Relaxed structures from a DFT study of the aqueous oxidation of the Ga-P bond of Ga(OH)2(H2O)-PH2 (a cluster model of GaP) by H2O2; 3 further explicit waters, multistep oxidation

They can include metastable forms and fragments. Learned potentials proposed many of the starting structures.

The reactants' complex (1 Ga, 14 H, 8 O and 1 P atoms, singlet), relaxed in B3LYP-D4 in a continuum of water:
24
pbc="F F F"
O 0.031 2.979 -0.547
Ga -0.564 -0.799 -0.942
O -1.087 -0.478 0.84
O 0.849 0.568 -1.132
P -2.167 -0.478 -2.603
O 2.727 -0.332 0.544
O 2.878 -1.734 0.233
O 0.992 -0.36 2.535
O 0.533 -2.312 -0.839
O -1.783 2.091 1.247
H -0.437 3.395 -1.288
H -1.801 -1.072 1.118
H 0.563 1.518 -0.93
H 1.625 0.341 -0.544
H -1.54 -1.36 -3.527
H -3.039 -1.473 -2.079
H 2.157 -0.344 1.374
H -0.673 2.757 0.121
H 1.031 -1.174 3.06
H 0.182 -0.455 1.96
H 1.999 -1.97 -0.206
H 0.63 -2.745 -1.7
H -1.558 1.126 1.146
H -1.549 2.313 2.16

The products' complex (1 Ga, 14 H, 8 O and 1 P atoms, singlet), relaxed in B3LYP-D4 in a continuum of water:
24
pbc="F F F"
O -1.911 1.206 1.385
Ga -0.423 0.121 1.298
O 0.205 -0.702 2.807
O -1.011 -1.241 0.057
P 1.165 2.037 -0.636
O 2.926 -1.097 0.283
O 1.094 0.892 0.535
O 0.982 -2.815 -0.526
O -2.134 -0.245 -2.074
O -2.202 2.287 -1.084
H -1.833 1.873 2.084
H -0.513 -1.09 3.328
H -1.426 -0.889 -0.8
H -0.271 -1.889 -0.191
H 2.309 2.768 -0.2
H 1.899 1.341 -1.642
H 2.317 -0.33 0.434
H 3.289 -1.304 1.158
H 1.753 -2.276 -0.206
H 0.98 -3.614 0.024
H -1.55 -0.276 -2.847
H -2.185 0.715 -1.82
H -2.182 1.957 -0.146
H -1.278 2.57 -1.223

An intermediate (1 Ga, 14 H, 8 O and 1 P atoms, singlet), relaxed in B3LYP-D4 in a continuum of water:
24
pbc="F F F"
O 0.645 1.903 -0.367
Ga 0.735 0.412 -1.467
O 1.413 0.86 -3.124
O -0.942 -0.421 -1.516
P 2.267 -1.063 -0.309
O -1.761 0.027 2.252
O 1.605 -2.007 0.783
O -0.897 -2.018 0.671
O 0.723 1.263 2.26
O -2.811 1.006 -0.139
H -0.178 2.398 -0.505
H 1.514 0.081 -3.691
H -1.172 -0.762 -2.394
H -2.155 0.531 -0.712
H 3.294 -0.366 0.353
H 3 -1.886 -1.184
H -0.888 0.482 2.333
H 0.548 -2.028 0.768
H -1.231 -1.362 1.339
H -1.023 -1.544 -0.193
H 0.739 1.495 1.292
H 1.411 0.59 2.369
H -2.19 0.462 1.479
H -2.646 1.947 -0.295

An intermediate (1 Ga, 14 H, 8 O and 1 P atoms, singlet), relaxed in B3LYP-D4 in a continuum of water:
24
pbc="F F F"
O 1.27 0.187 0.854
Ga -0.467 0.904 0.763
O 0.028 -1.017 -2.323
O -1.576 0.366 -0.656
P -1.24 -1.043 2.308
O -0.85 -2.535 1.797
O 0.29 2.451 -0.481
O 1.547 1.231 -2.467
O 1.079 -2.286 0.005
O -1.096 2.108 2.031
H 1.918 0.729 0.38
H 0.479 -1.612 -1.689
H -2.327 -0.171 -0.363
H 1.463 1.622 -3.35
H -2.626 -1.169 2.535
H -0.811 -1.013 3.656
H 1.871 -2.822 0.162
H 1.042 0.375 -2.504
H 0.756 2.065 -1.285
H 1.301 -1.35 0.306
H -0.118 -2.523 1.103
H -0.637 -0.546 -1.75
H -0.888 3.022 1.79
H -0.409 3.029 -0.826

An intermediate (1 Ga, 14 H, 8 O and 1 P atoms, singlet), relaxed in B3LYP-D4 in a continuum of water:
24
pbc="F F F"
O -1.051 -0.432 0.912
Ga -0.525 1.428 0.425
O 1.256 1.572 0.935
O 0.827 -1.889 2.018
P -2.239 2.834 1.141
O -1.597 1.041 -2.084
O -0.295 1.233 -1.46
O 1.113 -1.008 -1.988
O -1.479 -1.664 -1.419
O 2.611 -0.703 0.371
H -0.344 -0.969 1.395
H 1.361 2.01 1.792
H 1.582 -1.541 1.469
H 1.04 -1.646 2.932
H -1.876 2.72 2.512
H -1.483 4.021 0.931
H -1.736 0.07 -1.986
H 0.675 -0.12 -1.881
H 1.511 -1.005 -2.872
H -0.551 -1.751 -1.738
H -1.93 -2.502 -1.605
H -1.293 -0.967 0.105
H 2.211 0.175 0.601
H 2.213 -0.906 -0.504

An intermediate (1 Ga, 14 H, 8 O and 1 P atoms, singlet), relaxed in B3LYP-D4 in a continuum of water:
24
pbc="F F F"
O 2.713 1.763 -1.125
Ga 1.279 0.616 -0.991
O 0.586 0.225 -2.664
O -0.2 1.644 -0.221
P 1.508 -1.212 0.521
O -1.821 -1.282 1.975
O 0.894 -0.965 1.91
O -1.61 -1.311 -2.414
O -2.349 0.223 -0.267
O 0.347 1.652 2.366
H 3.263 1.744 -0.328
H 1.258 -0.146 -3.255
H -0.022 1.791 0.758
H -1.082 1.119 -0.256
H 2.867 -1.583 0.623
H 0.963 -2.373 -0.074
H -2.154 -0.872 2.787
H -0.837 -1.178 2.017
H -2.164 -1.194 -3.201
H -0.789 -0.774 -2.587
H -2.184 -0.381 -1.035
H -2.231 -0.339 0.539
H 1.153 2.134 2.602
H 0.613 0.697 2.32

A reactant or product on its own (1 Ga, 6 H, 4 O and 1 P atoms, singlet), relaxed in B3LYP-D4 in a continuum of water:
12
pbc="F F F"
O -0.229 2.589 -0.011
Ga -0.032 0.802 -0.302
O -1.526 -0.012 0.794
O -0.36 0.139 -1.972
O 1.474 0.175 0.562
P 1.981 -1.376 0.667
H -0.892 2.979 -0.6
H -1.588 0.309 1.712
H -1.511 -0.985 0.848
H 0.06 -0.727 -2.093
H 0.789 -2.055 1.075
H 1.835 -1.836 -0.681
